Relaxed structures from a DFT study of these cases:
- the reaction Sn* + TMEDA(g) → Sn(TMEDA)* (TMEDA = tetramethylethylenediamine) at a top Sn atom (originally bonded to 6 F) on SnF4(001)
- the reaction Sn(TMEDA)* + 4 F* → Sn vacancy + SnF4(TMEDA)(g) (TMEDA = tetramethylethylenediamine) at a top Sn atom (originally bonded to 6 F) on SnF4(001)
- the reaction Sn* + 4 F* → Sn vacancy + SnF4(g) at a top Sn atom (originally bonded to 6 F) on SnF4(001)
- the reaction Sn* + 4 F* + TMEDA(g) → Sn vacancy + SnF4(TMEDA)(g) (TMEDA = tetramethylethylenediamine) at a top Sn atom (originally bonded to 6 F) on SnF4(001)
- the etch reaction SnF4(s) + TMEDA(g) → SnF4(TMEDA)(g) (TMEDA = tetramethylethylenediamine) of bulk SnF4 (I4/mmm)
- a top Sn atom (originally bonded to 6 F) carrying 1 TMEDA (TMEDA = tetramethylethylenediamine) on SnF4(001)

They can include metastable forms and reference structures, such as a clean host or a free molecule. Learned potentials proposed many of the starting structures, and made any amorphous part.

A slab (C6F120H16N2Sn30), relaxed in r2SCAN+rVV10 with the first 40 atoms held:
174
Lattice="12.8433 0 0 0.0001 12.8432 0 0 0 30" pbc="T T F"
F 6.421 -0.001 6
F 2.568 1.284 6
F 11.558 2.568 6
F 7.705 3.852 6
F 3.853 5.136 6
F 0 6.421 6
F 8.99 7.705 6
F 5.137 8.99 6
F 1.284 10.274 6
F 10.274 11.558 6
Sn 6.421 -0.001 7.871
F 4.495 0.642 7.851
F 10.916 0.641 7.852
Sn 2.568 1.284 7.872
F 0.641 1.926 7.852
F 7.064 1.926 7.851
Sn 11.558 2.568 7.872
F 3.21 3.21 7.852
F 9.632 3.211 7.852
Sn 7.705 3.852 7.872
F 5.779 4.495 7.852
F 12.201 4.494 7.852
Sn 3.852 5.137 7.872
F 1.926 5.779 7.852
F 8.348 5.779 7.852
Sn -0.001 6.421 7.871
F 4.495 7.063 7.851
F 10.916 7.063 7.852
Sn 8.99 7.705 7.872
F 0.642 8.347 7.852
F 7.063 8.348 7.852
Sn 5.137 8.989 7.872
F 3.21 9.632 7.852
F 9.633 9.632 7.852
Sn 1.284 10.274 7.872
F 5.779 10.916 7.852
F 12.201 10.916 7.852
Sn 10.274 11.558 7.872
F 1.927 12.2 7.852
F 8.348 12.2 7.852
F 6.421 0.002 9.76
F 2.572 1.284 9.761
F 8.982 1.285 9.806
F 5.149 2.569 9.791
F 11.555 2.567 9.762
F 1.27 3.861 9.811
F 7.706 3.85 9.761
F 3.857 5.139 9.761
F 10.274 5.136 9.816
F -0.001 6.423 9.761
F 6.426 6.423 9.813
F 2.569 7.705 9.818
F 8.99 7.7 9.762
F 5.139 8.994 9.762
F 11.559 8.992 9.816
F 1.284 10.272 9.762
F 7.706 10.278 9.824
F 3.854 11.558 9.821
F 10.271 11.557 9.762
F 0.011 12.837 9.809
Sn -0.001 0 11.699
F 4.515 0.638 11.707
F 10.919 0.633 11.673
Sn 8.991 1.284 11.696
F 0.644 1.925 11.708
F 7.06 1.917 11.717
Sn 5.136 2.573 11.679
F 3.207 3.219 11.659
F 9.619 3.215 11.712
Sn 1.286 3.854 11.702
F 5.801 4.494 11.707
F 12.203 4.488 11.711
Sn 10.277 5.136 11.706
F 8.34 5.747 11.725
F 1.931 5.782 11.717
Sn 6.424 6.425 11.703
F 4.498 7.072 11.709
F 10.92 7.062 11.703
Sn 2.571 7.709 11.708
F 0.642 8.345 11.71
F 7.066 8.351 11.7
Sn 11.559 8.988 11.706
F 3.215 9.635 11.704
F 9.63 9.619 11.712
Sn 7.707 10.276 11.714
F 12.197 10.915 11.713
F 5.792 10.955 11.729
Sn 3.854 11.563 11.711
F 1.927 12.207 11.711
F 8.323 12.209 11.717
F 9.074 1.253 13.578
F 5.04 2.602 13.557
F 1.309 3.842 13.592
F 10.292 5.136 13.592
F 6.427 6.451 13.59
F 2.571 7.729 13.598
F 11.566 8.975 13.596
F 7.699 10.262 13.603
F 3.851 11.57 13.6
F 12.823 12.836 13.59
F 2.585 1.278 13.669
F 11.561 2.553 13.675
F 3.894 5.17 13.677
F 0.011 6.393 13.681
F 8.989 7.64 13.673
F 5.149 9.068 13.652
F 1.296 10.282 13.655
F 10.203 11.517 13.65
F 7.641 3.623 13.807
F 6.501 0.214 13.899
Sn 5.179 9.107 15.539
Sn 1.267 10.284 15.542
Sn 10.208 11.476 15.536
F 10.857 0.585 15.576
Sn 2.578 1.308 15.555
F 0.633 1.915 15.597
Sn 11.519 2.533 15.562
F 3.262 3.233 15.594
F 9.736 3.462 15.641
F 12.302 4.43 15.648
Sn 3.938 5.193 15.564
F 8.334 5.646 15.623
F 1.976 5.787 15.591
Sn 0.031 6.384 15.568
F 10.922 6.978 15.618
F 4.454 7.178 15.595
Sn 8.963 7.559 15.56
F 0.654 8.339 15.583
F 7.07 8.35 15.585
F 9.67 9.511 15.602
F 3.231 9.726 15.617
F 12.167 10.886 15.551
F 1.834 12.242 15.618
Sn 7.645 3.615 15.696
F 5.908 4.799 15.662
F 5.814 11.034 15.697
Sn 6.498 0.283 15.79
F 4.383 0.39 15.757
F 8.238 11.902 15.782
F 5.978 2.323 15.872
F 8.162 1.555 15.968
F 2.564 1.352 17.448
F 11.515 2.423 17.444
F 3.879 5.14 17.444
F 0.043 6.425 17.445
F 8.946 7.643 17.44
F 5.177 9.032 17.429
F 1.263 10.286 17.423
F 10.322 11.491 17.429
F 7.72 3.772 17.58
H 4.563 11.929 17.928
N 6.377 0.177 18.013
H 4.766 1.563 18.024
H 8.383 0.796 18.092
H 6.018 10.931 18.158
H 6.375 2.282 18.337
H 8.129 11.902 18.278
C 5.53 11.862 18.421
C 5.726 1.43 18.513
C 7.762 0.04 18.571
H 10.554 0.53 19.015
H 9.704 10.918 19.548
H 5.377 11.911 19.498
H 5.555 1.306 19.582
C 10.261 0.763 20.049
C 7.884 0.205 20.103
H 9.933 1.802 20.09
H 7.66 1.237 20.381
C 9.563 11.332 20.556
H 7.184 12.391 20.625
N 9.215 12.739 20.56
H 11.149 0.657 20.673
H 8.788 10.76 21.068
H 10.504 11.199 21.093

A slab (C6F120H16N2Sn30), relaxed in r2SCAN+rVV10 with the first 40 atoms held:
174
Lattice="12.8433 0 0 0.0001 12.8432 0 0 0 30" pbc="T T F"
F 6.421 -0.001 6
F 2.568 1.284 6
F 11.558 2.568 6
F 7.705 3.852 6
F 3.853 5.136 6
F 0 6.421 6
F 8.99 7.705 6
F 5.137 8.99 6
F 1.284 10.274 6
F 10.274 11.558 6
Sn 6.421 -0.001 7.871
F 4.495 0.642 7.851
F 10.916 0.641 7.852
Sn 2.568 1.284 7.872
F 0.641 1.926 7.852
F 7.064 1.926 7.851
Sn 11.558 2.568 7.872
F 3.21 3.21 7.852
F 9.632 3.211 7.852
Sn 7.705 3.852 7.872
F 5.779 4.495 7.852
F 12.201 4.494 7.852
Sn 3.852 5.137 7.872
F 1.926 5.779 7.852
F 8.348 5.779 7.852
Sn -0.001 6.421 7.871
F 4.495 7.063 7.851
F 10.916 7.063 7.852
Sn 8.99 7.705 7.872
F 0.642 8.347 7.852
F 7.063 8.348 7.852
Sn 5.137 8.989 7.872
F 3.21 9.632 7.852
F 9.633 9.632 7.852
Sn 1.284 10.274 7.872
F 5.779 10.916 7.852
F 12.201 10.916 7.852
Sn 10.274 11.558 7.872
F 1.927 12.2 7.852
F 8.348 12.2 7.852
F 2.568 1.279 9.762
F 8.988 1.283 9.808
F 5.141 2.58 9.808
F 11.558 2.569 9.762
F 1.28 3.844 9.811
F 7.707 3.854 9.762
F 3.851 5.142 9.761
F 10.281 5.14 9.813
F 6.421 6.426 9.814
F 12.842 6.426 9.761
F 2.566 7.715 9.815
F 8.986 7.707 9.762
F 5.135 8.989 9.761
F 11.565 8.989 9.823
F 1.285 10.273 9.761
F 7.699 10.269 9.825
F 3.85 11.545 9.808
F 10.279 11.556 9.762
F 0.002 12.837 9.806
F 6.422 12.838 9.761
Sn 0.001 0.001 11.696
F 4.508 0.643 11.665
F 10.917 0.641 11.688
Sn 8.992 1.282 11.698
F 0.649 1.925 11.694
F 7.065 1.916 11.705
Sn 5.138 2.565 11.699
F 3.214 3.214 11.709
F 9.634 3.21 11.698
Sn 1.285 3.853 11.702
F 5.767 4.494 11.702
F 12.202 4.507 11.715
Sn 10.274 5.138 11.703
F 1.916 5.775 11.678
F 8.35 5.787 11.694
Sn 6.42 6.419 11.704
F 4.501 7.078 11.718
F 10.913 7.065 11.719
Sn 2.567 7.704 11.704
F 0.646 8.367 11.732
F 7.025 8.358 11.738
Sn 11.557 8.991 11.713
F 3.216 9.629 11.724
F 9.63 9.63 11.695
Sn 7.705 10.273 11.715
F 5.775 10.899 11.724
F 12.238 10.907 11.728
Sn 3.854 11.559 11.697
F 1.917 12.176 11.714
F 8.349 12.202 11.706
F 12.833 0.021 13.584
F 2.571 1.285 13.631
F 9.01 1.294 13.59
F 5.152 2.533 13.591
F 11.589 2.576 13.633
F 7.677 3.845 13.615
F 1.282 3.86 13.593
F 10.242 5.127 13.593
F 6.427 6.39 13.591
F 2.552 7.596 13.583
F 11.526 9.015 13.6
F 7.727 10.278 13.603
F 10.307 11.57 13.628
F 3.887 11.67 13.577
F 3.852 5.118 13.69
F 12.797 6.475 13.709
F 8.936 7.724 13.67
F 6.482 12.801 13.717
F 4.908 9.088 13.862
F 1.555 10.163 13.858
Sn 2.569 1.238 15.517
Sn 11.58 2.603 15.52
F 9.631 3.219 15.523
Sn 7.699 3.867 15.5
Sn 10.46 11.519 15.509
F 4.53 0.577 15.603
F 10.986 0.65 15.581
F 7.137 1.895 15.626
F 0.682 2.017 15.633
F 3.221 3.175 15.574
F 5.741 4.36 15.639
F 12.174 4.535 15.576
Sn 3.816 5.147 15.577
F 1.882 5.807 15.613
F 8.263 5.803 15.599
Sn 12.771 6.506 15.597
F 10.785 7.038 15.628
Sn 8.85 7.77 15.557
F 6.926 8.375 15.595
F 9.629 9.661 15.591
F 12.353 10.894 15.583
F 1.694 12.287 15.621
Sn 6.497 12.773 15.607
F 4.755 6.924 15.679
F 0.351 8.463 15.714
Sn 4.871 9.023 15.75
Sn 1.578 10.175 15.749
F 8.48 12.246 15.667
F 6.116 10.813 15.793
F 3.621 10.705 15.941
F 2.846 8.512 15.956
F 2.686 1.242 17.409
F 11.495 2.582 17.403
F 7.792 3.825 17.393
F 8.865 7.796 17.439
F 10.404 11.544 17.404
F 3.79 5.04 17.456
F 12.779 6.388 17.472
F 5.139 8.953 17.617
F 1.341 10.337 17.607
H 4.87 1.634 17.666
N 6.401 0.165 17.832
H 8.411 0.763 17.864
H 4.548 11.979 17.854
H 6.514 2.286 17.965
C 5.809 1.493 18.189
H 5.961 10.962 18.225
H 8.143 11.887 18.167
C 7.782 0.046 18.395
C 5.507 11.937 18.366
H 10.585 0.65 18.839
H 5.597 1.484 19.257
H 5.341 12.123 19.426
H 9.787 11.04 19.512
H 9.903 1.965 19.821
C 7.903 0.313 19.913
C 10.265 0.936 19.85
H 7.652 1.354 20.125
N 9.238 0.067 20.393
H 11.145 0.897 20.494
C 9.628 11.518 20.489
H 7.218 12.515 20.472
H 8.868 10.959 21.037
H 10.569 11.453 21.036

A slab (C6F120H16N2Sn30), relaxed in r2SCAN+rVV10 with the first 40 atoms held:
174
Lattice="12.8433 0 0 0.0001 12.8432 0 0 0 30" pbc="T T F"
F 6.421 -0.001 6
F 2.568 1.284 6
F 11.558 2.568 6
F 7.705 3.852 6
F 3.853 5.136 6
F 0 6.421 6
F 8.99 7.705 6
F 5.137 8.99 6
F 1.284 10.274 6
F 10.274 11.558 6
Sn 6.421 -0.001 7.871
F 4.495 0.642 7.851
F 10.916 0.641 7.852
Sn 2.568 1.284 7.872
F 0.641 1.926 7.852
F 7.064 1.926 7.851
Sn 11.558 2.568 7.872
F 3.21 3.21 7.852
F 9.632 3.211 7.852
Sn 7.705 3.852 7.872
F 5.779 4.495 7.852
F 12.201 4.494 7.852
Sn 3.852 5.137 7.872
F 1.926 5.779 7.852
F 8.348 5.779 7.852
Sn -0.001 6.421 7.871
F 4.495 7.063 7.851
F 10.916 7.063 7.852
Sn 8.99 7.705 7.872
F 0.642 8.347 7.852
F 7.063 8.348 7.852
Sn 5.137 8.989 7.872
F 3.21 9.632 7.852
F 9.633 9.632 7.852
Sn 1.284 10.274 7.872
F 5.779 10.916 7.852
F 12.201 10.916 7.852
Sn 10.274 11.558 7.872
F 1.927 12.2 7.852
F 8.348 12.2 7.852
F 0.005 0.004 9.811
F 6.419 0 9.76
F 2.571 1.284 9.761
F 8.983 1.285 9.817
F 5.135 2.558 9.828
F 11.564 2.567 9.762
F 1.289 3.848 9.82
F 7.707 3.848 9.762
F 3.853 5.132 9.761
F 10.273 5.137 9.816
F 6.425 6.427 9.807
F 12.842 6.419 9.761
F 2.56 7.692 9.806
F 8.99 7.706 9.761
F 5.136 8.993 9.761
F 11.56 8.988 9.812
F 1.281 10.279 9.762
F 7.702 10.277 9.812
F 3.853 11.572 9.806
F 10.269 11.561 9.762
Sn 12.84 0 11.701
F 4.506 0.636 11.731
F 10.916 0.645 11.689
Sn 8.99 1.284 11.707
F 0.678 1.915 11.732
F 7.057 1.899 11.729
Sn 5.138 2.567 11.718
F 3.205 3.188 11.728
F 9.644 3.207 11.707
Sn 1.286 3.854 11.71
F 5.789 4.495 11.683
F 12.202 4.495 11.701
Sn 10.277 5.136 11.706
F 1.932 5.779 11.71
F 8.35 5.777 11.708
Sn 6.421 6.419 11.697
F 4.494 7.06 11.704
F 10.918 7.063 11.708
Sn 2.567 7.706 11.697
F 0.637 8.348 11.712
F 7.058 8.347 11.701
Sn 11.555 8.991 11.702
F 3.197 9.629 11.66
F 9.629 9.634 11.693
Sn 7.702 10.274 11.702
F 5.785 10.941 11.714
F 12.19 10.919 11.698
Sn 3.849 11.557 11.695
F 1.931 12.23 11.717
F 8.307 12.213 11.723
F 12.809 0.003 13.589
F 9.014 1.27 13.594
F 5.177 2.651 13.601
F 7.762 3.806 13.646
F 1.282 3.867 13.596
F 10.289 5.144 13.596
F 6.429 6.408 13.587
F 2.572 7.732 13.587
F 5.138 9 13.634
F 11.531 8.998 13.592
F 7.704 10.268 13.59
F 3.812 11.452 13.575
F 10.199 11.568 13.633
F 11.619 2.573 13.667
F 3.862 5.131 13.671
F 0.012 6.425 13.673
F 8.979 7.714 13.655
F 1.229 10.323 13.654
F 2.853 1.199 13.847
F 6.159 0.08 13.93
Sn 7.783 3.788 15.533
Sn 8.97 7.693 15.542
Sn 5.099 9.003 15.519
Sn 1.218 10.354 15.541
Sn 10.151 11.604 15.517
F 10.908 0.647 15.567
F 0.78 1.906 15.596
Sn 11.71 2.538 15.553
F 9.75 3.238 15.606
F 2.986 3.302 15.648
F 5.837 4.45 15.56
F 12.278 4.498 15.625
Sn 3.888 5.101 15.559
F 8.38 5.747 15.57
F 1.98 5.869 15.627
Sn 0.029 6.449 15.56
F 4.495 7.062 15.562
F 10.916 7.078 15.583
F 7.012 8.262 15.604
F 0.62 8.397 15.561
F 3.173 9.679 15.562
F 9.539 9.659 15.605
F 12.077 10.887 15.604
Sn 2.82 1.222 15.734
F 7.345 1.818 15.683
F 6.02 10.803 15.681
F 8.218 12.233 15.667
F 1.644 12.315 15.665
Sn 6.146 0.065 15.82
F 4.122 12.391 15.949
F 4.893 1.724 16.08
F 11.638 2.492 17.432
F 7.749 3.867 17.419
F 3.981 5.132 17.436
F 12.841 6.48 17.436
F 8.967 7.723 17.421
F 5.042 8.992 17.411
F 1.266 10.275 17.423
F 10.167 11.635 17.411
F 2.581 1.291 17.602
H 8.408 0.789 17.755
H 8.061 11.284 17.907
H 6.424 10.575 18.025
N 6.499 12.713 17.982
H 3.56 11.87 18.1
H 7.092 1.904 18.219
C 7.074 11.38 18.345
C 7.511 0.912 18.356
H 4.808 1.068 18.462
C 5.266 0.15 18.827
C 4.211 11.897 18.969
H 4.657 10.898 19.071
H 1.601 12.375 19.117
H 7.762 0.759 19.406
H 7.165 11.362 19.433
H 5.672 0.357 19.82
H 1.859 10.806 19.913
C 2.015 11.893 20.001
N 3.418 12.249 20.14
H 1.472 12.252 20.876
H 3.94 10.595 21.376
C 3.981 11.698 21.358
H 5.026 11.997 21.472
H 3.432 12.078 22.22

A slab (C6F120H16N2Sn30), relaxed in r2SCAN+rVV10 with the first 40 atoms held:
174
Lattice="12.8433 0 0 0.0001 12.8432 0 0 0 30" pbc="T T F"
F 6.421 -0.001 6
F 2.568 1.284 6
F 11.558 2.568 6
F 7.705 3.852 6
F 3.853 5.136 6
F 0 6.421 6
F 8.99 7.705 6
F 5.137 8.99 6
F 1.284 10.274 6
F 10.274 11.558 6
Sn 6.421 -0.001 7.871
F 4.495 0.642 7.851
F 10.916 0.641 7.852
Sn 2.568 1.284 7.872
F 0.641 1.926 7.852
F 7.064 1.926 7.851
Sn 11.558 2.568 7.872
F 3.21 3.21 7.852
F 9.632 3.211 7.852
Sn 7.705 3.852 7.872
F 5.779 4.495 7.852
F 12.201 4.494 7.852
Sn 3.852 5.137 7.872
F 1.926 5.779 7.852
F 8.348 5.779 7.852
Sn -0.001 6.421 7.871
F 4.495 7.063 7.851
F 10.916 7.063 7.852
Sn 8.99 7.705 7.872
F 0.642 8.347 7.852
F 7.063 8.348 7.852
Sn 5.137 8.989 7.872
F 3.21 9.632 7.852
F 9.633 9.632 7.852
Sn 1.284 10.274 7.872
F 5.779 10.916 7.852
F 12.201 10.916 7.852
Sn 10.274 11.558 7.872
F 1.927 12.2 7.852
F 8.348 12.2 7.852
F 12.826 0.005 9.805
F 2.572 1.284 9.762
F 8.989 1.279 9.826
F 5.139 2.565 9.82
F 11.558 2.569 9.762
F 7.705 3.847 9.762
F 1.285 3.85 9.817
F 3.854 5.142 9.762
F 10.275 5.135 9.815
F 0 6.42 9.761
F 6.42 6.422 9.813
F 2.569 7.705 9.811
F 8.987 7.702 9.762
F 5.136 8.992 9.761
F 11.567 8.985 9.812
F 1.287 10.275 9.762
F 7.695 10.272 9.817
F 3.864 11.555 9.793
F 10.27 11.558 9.762
F 6.421 12.841 9.76
Sn 0 0 11.696
F 4.52 0.635 11.711
F 10.915 0.634 11.717
Sn 8.989 1.278 11.716
F 0.648 1.927 11.708
F 7.051 1.882 11.728
Sn 5.137 2.566 11.71
F 3.215 3.221 11.709
F 9.632 3.204 11.707
Sn 1.286 3.854 11.708
F 5.778 4.49 11.695
F 12.203 4.497 11.708
Sn 10.274 5.132 11.705
F 1.927 5.779 11.7
F 8.346 5.768 11.708
Sn 6.42 6.416 11.702
F 4.504 7.093 11.725
F 10.915 7.059 11.713
Sn 2.566 7.706 11.701
F 7.039 8.348 11.717
F 0.64 8.354 11.708
Sn 11.556 8.989 11.703
F 3.23 9.625 11.704
F 9.633 9.626 11.676
Sn 7.704 10.269 11.706
F 5.783 10.934 11.722
F 12.194 10.919 11.713
Sn 3.85 11.559 11.681
F 1.922 12.212 11.659
F 8.324 12.203 11.723
F 0.025 0.007 13.586
F 8.995 1.276 13.605
F 5.148 2.574 13.599
F 7.688 3.762 13.643
F 1.284 3.867 13.598
F 10.274 5.115 13.595
F 6.419 6.385 13.589
F 2.556 7.7 13.587
F 11.535 8.996 13.592
F 7.784 10.233 13.589
F 3.761 11.603 13.56
F 2.63 1.341 13.662
F 11.58 2.566 13.658
F 3.862 5.183 13.672
F 12.841 6.437 13.676
F 8.96 7.683 13.662
F 1.3 10.287 13.657
F 10.22 11.565 13.677
F 5.217 9.233 13.8
F 6.383 12.607 13.942
Sn 2.642 1.363 15.548
Sn 11.587 2.56 15.545
Sn 7.678 3.727 15.528
Sn 1.328 10.31 15.545
F 12.216 10.926 15.544
F 11.008 0.609 15.587
F 0.689 1.955 15.595
F 9.63 3.133 15.583
F 3.183 3.329 15.622
F 5.78 4.463 15.593
F 12.206 4.501 15.594
Sn 3.894 5.281 15.557
F 8.377 5.669 15.569
F 1.936 5.865 15.618
Sn 12.825 6.458 15.563
F 10.876 7.048 15.578
F 4.532 7.19 15.588
Sn 8.917 7.649 15.55
F 6.953 8.074 15.648
F 0.544 8.412 15.625
F 3.108 9.37 15.631
F 9.588 9.614 15.618
Sn 10.269 11.542 15.562
F 1.988 12.261 15.566
F 4.615 0.934 15.741
F 7.063 1.789 15.706
Sn 5.199 9.228 15.689
F 8.455 12.448 15.822
Sn 6.343 12.557 15.83
F 4.675 11.281 15.896
F 6.86 10.539 16
F 2.604 1.324 17.439
F 11.559 2.547 17.425
F 7.725 3.815 17.416
F 3.926 5.224 17.436
F 12.805 6.432 17.441
F 8.976 7.678 17.435
F 1.315 10.411 17.424
F 10.391 11.519 17.448
F 5.094 9.023 17.567
H 5.376 1.872 17.815
H 8.334 10.377 18.009
N 6.264 12.787 18.017
H 7.128 1.886 18.145
H 4.155 12.689 18.184
H 4.957 11.104 18.29
H 8.357 12.738 18.27
C 6.186 1.4 18.364
H 6.697 10.233 18.632
C 5.021 12.15 18.561
C 7.495 12.251 18.724
C 7.65 10.731 18.794
H 5.98 1.466 19.433
H 5.068 12.245 19.647
H 8.53 8.302 19.663
H 10.192 10.204 19.661
H 7.395 12.614 19.75
N 8.117 10.345 20.118
H 6.877 8.662 20.205
H 9.64 11.799 20.195
C 7.927 8.92 20.345
C 9.503 10.727 20.343
H 8.211 8.683 21.371
H 9.778 10.486 21.37

A molecule (C6F4H16N2Sn), relaxed in r2SCAN+rVV10:
29
C6F4H16N2Sn
Sn -0.039 -0.762 -1.504
F -1.47 -0.738 -2.795
F 0.708 0.951 -2.084
F 1.336 -1.844 -2.31
F -0.773 -2.228 -0.436
N 1.389 -0.434 0.282
C 1.536 -1.664 1.088
C 2.723 -0.034 -0.217
C 0.784 0.663 1.069
C -0.721 0.491 1.197
N -1.385 0.513 -0.124
C -1.528 1.892 -0.637
C -2.728 -0.101 -0.037
H 1.888 -2.462 0.438
H 2.26 -1.489 1.891
H 0.578 -1.966 1.498
H 3.123 -0.847 -0.818
H 3.388 0.169 0.629
H 2.62 0.847 -0.844
H 1.016 1.595 0.554
H 1.238 0.704 2.065
H -1.131 1.283 1.836
H -0.954 -0.468 1.66
H -1.928 1.844 -1.648
H -2.212 2.452 0.009
H -0.562 2.383 -0.685
H -3.354 0.477 0.651
H -3.171 -0.101 -1.03
H -2.631 -1.127 0.304
